Relaxed surfaces of PdAl4F15 (P-1)

Miller indices refer to the conventional cell with roughly a = 4.9 Å, b = 5.1 Å, c = 18.1 Å, alpha = 94.2°, beta = 82.7°, gamma = 90.0°. A slab's termination, or an adsorbate's site, needn't be the most stable one. Unless it was free, the lattice is the bulk crystal's, which may come from another functional.

A (001) slab with CO added as an adsorbate (8 Al, 1 C, 30 F, 1 O and 2 Pd atoms, net moment 2 μB), relaxed in r2SCAN with the first 33 atoms held:
42
Lattice="4.9163 0 0 -0.0584 5.0867 0 0 0 31.5879" pbc="T T F"
F 0.429 0.94 5.934
F 3.147 0.115 7.01
F 3.758 2.561 7.025
Al 4.685 1.015 7.48
Pd 2.144 3.566 7.483
F 0.515 4.526 8.004
F 1.257 1.95 8.073
F 4.178 1.181 9.239
F 2.81 3.818 9.41
F 1.137 0.147 10.74
F 0.811 2.696 10.699
Al 4.657 1.275 11.025
Al 2.182 3.819 11.077
F 3.267 2.382 11.363
F 3.547 4.955 11.42
F 0.185 1.362 12.788
F 1.732 3.846 12.803
F 3.285 0.273 14.223
F 3.582 2.817 14.259
Al 4.665 1.386 14.544
Al 2.178 3.929 14.544
F 0.773 5.041 14.829
F 1.13 2.5 14.865
F 4.229 1.41 16.3
F 2.623 4.013 16.285
F 1.148 0.39 17.725
F 0.809 2.903 17.668
Al 2.174 4.04 18.011
Al 4.674 1.498 18.063
F 3.278 2.625 18.347
F 3.603 0.076 18.389
F 1.546 4.041 19.678
F 0.236 1.591 19.849
F 3.011 0.967 20.944
F 3.873 3.403 20.879
Al 4.518 1.867 21.544
Pd 2.117 4.362 21.539
F 0.346 0.324 22.098
F 1.167 2.689 22.055
F 3.766 2.152 23.076
C 2.684 4.554 23.326
O 2.937 4.651 24.413

A (001) slab (8 Al, 30 F and 2 Pd atoms, net moment 2 μB), relaxed in r2SCAN with the first 33 atoms held:
40
Lattice="4.9163 0 0 -0.0584 5.0867 0 0 0 31.5879" pbc="T T F"
F 0.429 0.94 5.934
F 3.147 0.115 7.01
F 3.758 2.561 7.025
Al 4.685 1.015 7.48
Pd 2.144 3.566 7.483
F 0.515 4.526 8.004
F 1.257 1.95 8.073
F 4.178 1.181 9.239
F 2.81 3.818 9.41
F 1.137 0.147 10.74
F 0.811 2.696 10.699
Al 4.657 1.275 11.025
Al 2.182 3.819 11.077
F 3.267 2.382 11.363
F 3.547 4.955 11.42
F 0.185 1.362 12.788
F 1.732 3.846 12.803
F 3.285 0.273 14.223
F 3.582 2.817 14.259
Al 4.665 1.386 14.544
Al 2.178 3.929 14.544
F 0.773 5.041 14.829
F 1.13 2.5 14.865
F 4.229 1.41 16.3
F 2.623 4.013 16.285
F 1.148 0.39 17.725
F 0.809 2.903 17.668
Al 2.174 4.04 18.011
Al 4.674 1.498 18.063
F 3.278 2.625 18.347
F 3.603 0.076 18.389
F 1.546 4.041 19.678
F 0.236 1.591 19.849
F 3.159 0.819 21.022
F 3.835 3.326 21.081
Al 4.646 1.753 21.609
Pd 2.211 4.289 21.606
F 0.654 0.21 22.063
F 1.268 2.652 22.074
F 3.988 1.841 23.155
